Relaxed surfaces of Y3NiRh2 (Pnma)

Miller indices refer to the conventional cell with roughly a = 7.2 Å, b = 12.4 Å, c = 5.6 Å. A slab's termination, or an adsorbate's site, needn't be the most stable one. Unless it was free, the lattice is the bulk crystal's, which may come from another functional.

A (230) slab (16 Ni, 32 Rh and 48 Y atoms), relaxed in r2SCAN:
96
Lattice="5.6315 0 0 0 32.7775 0 0 0 24.4428" pbc="T T F"
Y 4.884 0.132 7.888
Ni 3.572 2.767 7.942
Y 4.797 11.143 7.875
Rh 3.521 13.707 7.907
Y 3.563 16.521 7.888
Ni 4.875 19.156 7.942
Y 3.65 27.532 7.875
Rh 4.927 30.096 7.907
Y 3.613 5.659 7.952
Y 4.834 22.047 7.952
Rh 4.729 8.373 8.081
Rh 3.718 24.762 8.081
Rh 1.981 0.865 8.541
Y 0.735 3.385 8.474
Y 0.696 14.355 8.454
Rh 0.835 17.254 8.541
Y 2.081 19.774 8.474
Y 2.12 30.744 8.454
Y 1.974 8.821 8.572
Ni 1.941 11.793 8.636
Y 0.842 25.21 8.572
Ni 0.875 28.182 8.636
Rh 0.845 6.192 8.653
Rh 1.971 22.581 8.653
Rh 3.619 10.522 10.267
Rh 4.828 26.911 10.267
Ni 4.847 5.043 10.352
Rh 4.767 15.949 10.386
Ni 3.6 21.431 10.352
Rh 3.68 32.338 10.386
Y 3.461 13.39 10.548
Y 4.986 29.779 10.548
Y 3.551 2.472 10.566
Y 4.896 18.861 10.566
Y 4.848 7.888 10.681
Y 3.599 24.277 10.681
Y 0.793 0.297 11.106
Y 0.701 11.171 11.14
Y 2.023 16.686 11.106
Y 2.115 27.559 11.14
Y 2.046 5.704 11.159
Y 0.77 22.093 11.159
Rh 0.761 3.202 11.286
Ni 0.669 14.094 11.271
Rh 2.055 19.591 11.286
Ni 2.146 30.483 11.271
Rh 2.01 8.553 11.435
Rh 0.805 24.942 11.435
Rh 4.826 12.999 13.008
Rh 3.621 29.388 13.008
Rh 4.871 1.961 13.157
Ni 3.485 7.458 13.171
Rh 3.576 18.35 13.157
Ni 4.962 23.847 13.171
Y 4.839 4.866 13.336
Y 3.516 10.381 13.302
Y 4.861 15.848 13.284
Y 3.609 21.255 13.336
Y 4.931 26.77 13.302
Y 3.586 32.237 13.284
Y 2.033 13.664 13.762
Y 0.783 30.053 13.762
Y 2.08 2.691 13.877
Y 0.646 8.162 13.895
Y 0.735 19.08 13.877
Y 2.17 24.55 13.895
Ni 0.784 0.121 14.091
Rh 1.951 5.603 14.057
Ni 2.032 16.509 14.091
Rh 0.864 21.991 14.057
Rh 0.803 11.03 14.176
Rh 2.013 27.418 14.176
Ni 4.757 9.759 15.807
Rh 3.661 15.36 15.789
Ni 3.69 26.147 15.807
Rh 4.786 31.749 15.789
Rh 3.651 4.298 15.902
Y 4.789 12.731 15.871
Rh 4.796 20.687 15.902
Y 3.658 29.12 15.871
Y 4.896 1.778 15.969
Y 3.511 7.197 15.989
Y 3.551 18.167 15.969
Y 4.936 23.586 15.989
Rh 1.914 13.179 16.362
Rh 0.902 29.567 16.362
Ni 2.059 2.396 16.501
Rh 0.705 7.845 16.536
Y 0.797 15.893 16.491
Ni 0.756 18.785 16.501
Rh 2.111 24.234 16.536
Y 2.018 32.282 16.491
Y 0.747 5.031 16.555
Y 1.981 10.409 16.567
Y 2.068 21.42 16.555
Y 0.835 26.798 16.567

A (101) slab (12 Ni, 24 Rh and 36 Y atoms), relaxed in r2SCAN:
72
Lattice="9.1674 0 0 0 12.2823 0 0 0 28.2034" pbc="T T F"
Y 2.552 3.071 7.866
Y 2.622 7.155 7.973
Y 2.622 11.268 7.973
Y 6.231 3.071 8.688
Y 6.256 7.126 8.803
Y 6.256 11.297 8.803
Rh 4.132 1.131 8.896
Rh 4.132 5.01 8.896
Ni 4.199 9.212 8.964
Ni 0.067 3.071 9.339
Rh 0.114 7.244 9.333
Rh 0.114 11.18 9.333
Rh 7.739 1.078 9.99
Rh 7.739 5.064 9.99
Ni 7.841 9.212 9.986
Ni 3.721 3.071 10.476
Rh 3.747 7.228 10.515
Rh 3.747 11.195 10.515
Y 1.621 1.028 10.555
Y 1.621 5.113 10.555
Y 1.646 9.212 10.625
Y 5.438 9.212 11.65
Y 5.359 1.022 11.662
Y 5.359 5.119 11.662
Y 8.245 3.071 12.003
Y 8.312 7.14 12.023
Y 8.312 11.284 12.023
Rh 0.769 1.109 13.345
Y 2.818 3.071 13.265
Rh 0.769 5.032 13.345
Y 2.835 7.156 13.32
Y 2.835 11.267 13.32
Ni 0.805 9.212 13.389
Ni 5.743 3.071 13.641
Rh 5.811 7.232 13.624
Rh 5.811 11.192 13.624
Rh 4.394 1.091 14.58
Rh 4.394 5.05 14.58
Ni 4.462 9.212 14.562
Ni 0.233 3.071 14.815
Y 7.371 1.015 14.884
Y 7.371 5.126 14.884
Rh 0.269 7.25 14.858
Y 7.388 9.212 14.939
Rh 0.269 11.173 14.858
Y 1.893 0.998 16.181
Y 1.893 5.143 16.181
Y 1.96 9.212 16.201
Y 4.846 7.164 16.541
Y 4.846 11.26 16.541
Y 4.768 3.071 16.554
Y 8.56 3.071 17.578
Y 8.584 7.169 17.649
Y 8.584 11.254 17.649
Rh 6.458 1.087 17.688
Rh 6.458 5.054 17.688
Ni 6.484 9.212 17.727
Ni 2.365 3.071 18.218
Rh 2.467 7.219 18.213
Rh 2.467 11.205 18.213
Rh 0.924 1.103 18.871
Rh 0.924 5.039 18.871
Ni 0.971 9.212 18.864
Ni 6.006 3.071 19.239
Rh 6.074 7.273 19.308
Rh 6.074 11.151 19.308
Y 3.949 0.985 19.4
Y 3.949 5.156 19.4
Y 3.974 9.212 19.515
Y 7.583 1.014 20.23
Y 7.583 5.127 20.23
Y 7.653 9.212 20.337

A (102) slab (16 Ni, 32 Rh and 48 Y atoms), relaxed in r2SCAN:
96
Lattice="12.2823 0 0 0 15.5249 0 0 0 24.4356" pbc="T T F"
Ni 3.071 9.934 8.04
Rh 7.13 9.891 8.03
Rh 11.294 9.891 8.03
Rh 7.372 13.752 8.034
Rh 11.052 13.752 8.034
Y 3.071 1.082 8.097
Y 3.071 4.748 8.078
Ni 3.071 13.78 8.057
Y 7.118 1.061 8.212
Y 11.305 1.061 8.212
Y 7.159 4.649 8.17
Y 11.265 4.649 8.17
Y 9.212 8.027 8.417
Y 0.959 11.898 8.428
Y 5.182 11.898 8.428
Y 1.002 8.018 8.518
Y 5.139 8.018 8.518
Y 9.212 11.771 8.467
Rh 1.137 2.993 8.834
Rh 5.004 2.993 8.834
Ni 9.212 2.912 8.886
Rh 1.052 14.866 9.07
Rh 5.089 14.866 9.07
Ni 9.212 14.913 9.103
Rh 7.237 6.815 9.979
Rh 11.187 6.815 9.979
Ni 3.071 6.864 10.046
Ni 3.071 3.034 10.482
Rh 7.212 3.031 10.521
Rh 11.211 3.031 10.521
Y 3.071 9.944 10.689
Y 7.138 9.878 10.74
Y 11.285 9.878 10.74
Y 3.071 13.803 10.745
Y 7.182 13.74 10.754
Y 11.241 13.74 10.754
Y 1.028 5.029 10.974
Y 5.113 5.029 10.974
Y 9.212 5 11.028
Y 9.212 1.142 11.232
Y 1.023 1.166 11.245
Y 5.118 1.166 11.245
Ni 9.212 7.894 11.31
Rh 1.097 7.933 11.357
Rh 5.044 7.933 11.357
Rh 1.085 11.867 11.364
Rh 5.056 11.867 11.364
Ni 9.212 11.773 11.466
Ni 3.071 11.923 12.969
Rh 7.238 0.238 13.079
Rh 11.185 0.238 13.079
Ni 3.071 0.277 13.125
Rh 7.226 11.829 13.072
Rh 11.198 11.829 13.072
Y 3.071 7.029 13.204
Y 7.164 7.005 13.19
Y 11.259 7.005 13.19
Y 3.071 3.171 13.408
Y 7.169 3.142 13.462
Y 11.254 3.142 13.462
Y 9.212 9.893 13.69
Y 1.041 9.956 13.682
Y 5.1 9.956 13.682
Y 0.997 13.818 13.695
Y 5.144 13.818 13.695
Y 9.212 13.752 13.747
Rh 1.071 5.14 13.914
Rh 5.07 5.14 13.914
Ni 9.212 5.137 13.954
Ni 9.212 1.307 14.39
Rh 1.096 1.356 14.457
Rh 5.045 1.356 14.457
Ni 3.071 8.783 15.333
Rh 7.193 8.829 15.366
Rh 11.23 8.829 15.366
Ni 3.071 5.259 15.549
Rh 7.278 5.178 15.601
Rh 11.145 5.178 15.601
Y 7.143 0.153 15.918
Y 11.28 0.153 15.918
Y 3.071 0.144 16.018
Y 7.1 11.798 16.007
Y 11.324 11.798 16.007
Y 3.071 11.925 15.969
Y 0.977 7.11 16.224
Y 5.164 7.11 16.224
Y 1.017 3.522 16.266
Y 5.124 3.522 16.266
Y 9.212 7.089 16.338
Y 9.212 3.423 16.358
Rh 1.23 9.944 16.402
Rh 4.911 9.944 16.402
Ni 9.212 9.916 16.379
Rh 0.988 13.805 16.406
Rh 5.153 13.805 16.406
Ni 9.212 13.761 16.396

A (001) slab (8 Ni, 16 Rh and 24 Y atoms), relaxed in r2SCAN:
48
Lattice="7.2338 0 0 0 12.2823 0 0 0 25.1361" pbc="T T F"
Y 1.288 3.071 7.708
Y 1.226 7.105 7.831
Y 1.226 11.319 7.831
Rh 3.138 0.995 7.957
Rh 3.138 5.146 7.957
Ni 3.092 9.212 7.995
Y 4.871 3.071 8.907
Rh 6.976 1.172 9.014
Rh 6.976 4.97 9.014
Y 4.923 7.132 8.959
Ni 7.027 9.212 9.032
Y 4.923 11.291 8.959
Y 2.312 1.005 10.543
Y 2.312 5.136 10.543
Rh 0.234 7.221 10.534
Y 2.34 9.212 10.516
Rh 0.234 11.203 10.534
Ni 0.267 3.071 10.552
Rh 3.96 7.218 11.748
Rh 3.96 11.205 11.748
Y 5.91 1.043 11.804
Ni 3.87 3.071 11.811
Y 5.91 5.098 11.804
Y 5.944 9.212 11.837
Y 1.29 3.071 13.299
Y 1.324 7.185 13.332
Ni 3.364 9.212 13.325
Y 1.324 11.239 13.332
Rh 3.274 1.077 13.389
Rh 3.274 5.064 13.389
Rh 7 1.079 14.602
Y 4.894 3.071 14.62
Rh 7 5.062 14.602
Y 4.922 7.146 14.593
Ni 6.967 9.212 14.584
Y 4.922 11.277 14.593
Ni 0.207 3.071 16.104
Rh 0.258 7.313 16.122
Rh 0.258 11.111 16.122
Y 2.311 0.991 16.177
Y 2.311 5.15 16.177
Y 2.363 9.212 16.23
Ni 4.142 3.071 17.141
Rh 4.096 7.136 17.179
Rh 4.096 11.288 17.179
Y 6.008 0.964 17.305
Y 6.008 5.177 17.305
Y 5.946 9.212 17.428

A (120) slab (12 Ni, 24 Rh and 36 Y atoms), relaxed in r2SCAN with the first 32 atoms held:
72
Lattice="5.6315 0 0 0 18.978 0 0 0 29.8329" pbc="T T F"
Ni 2.067 12.832 12.018
Y 3.561 6.614 12.096
Ni 3.565 3.712 12.332
Y 2.071 9.93 12.254
Rh 0.792 7.341 12.82
Y 4.886 1.193 12.892
Y 0.713 4.491 12.993
Rh 4.84 17.275 13.198
Rh 2.024 2.025 13.493
Y 3.529 14.81 13.697
Y 2.071 18.108 13.798
Rh 3.607 11.96 13.871
Y 4.886 9.371 14.437
Ni 0.749 15.589 14.359
Y 0.745 12.687 14.595
Ni 4.882 6.469 14.672
Y 3.561 3.95 15.233
Rh 2.024 10.099 15.161
Y 2.102 7.248 15.334
Rh 3.607 1.055 15.538
Rh 0.792 4.783 15.833
Y 4.918 17.567 16.038
Y 0.745 1.887 16.139
Rh 4.84 14.717 16.211
Ni 2.067 18.346 16.699
Y 3.561 12.128 16.777
Y 2.071 15.445 16.935
Ni 3.565 9.227 17.013
Rh 0.792 12.856 17.501
Y 4.886 6.708 17.574
Y 0.713 10.006 17.675
Rh 4.84 3.812 17.879
Ni 3.589 17.092 7.977
Y 4.835 14.671 8.28
Y 0.608 17.902 8.428
Rh 4.861 11.883 8.719
Rh 1.87 15.51 8.851
Y 3.588 9.355 9.036
Y 2.054 12.617 9.169
Rh 3.677 6.595 9.442
Ni 0.829 10.125 9.681
Y 4.81 3.924 9.803
Y 0.781 7.173 9.951
Ni 4.858 1.101 10.128
Rh 1.942 4.604 10.461
Y 3.514 17.394 10.581
Y 2.049 1.813 10.672
Rh 3.59 14.501 10.847
Rh 0.751 18.303 11.093
Y 4.928 12.024 11.381
Y 0.724 15.344 11.441
Rh 4.827 9.168 11.473
Rh 2.014 7.534 18.207
Y 3.564 1.358 18.393
Y 2.071 4.635 18.454
Rh 3.615 17.393 18.51
Ni 0.758 2.134 19.108
Y 4.868 14.847 19.098
Y 0.748 18.236 19.096
Ni 4.822 11.897 19.344
Y 3.555 9.398 19.891
Rh 1.9 15.551 19.859
Y 2.022 12.766 20.013
Rh 3.669 6.461 20.209
Rh 0.75 10.091 20.328
Y 4.839 3.962 20.709
Y 0.779 7.287 20.748
Rh 4.741 1.094 20.913
Ni 2.009 4.587 21.069
Y 3.698 17.542 21.309
Y 1.905 1.611 21.541
Rh 1.017 17.656 21.557
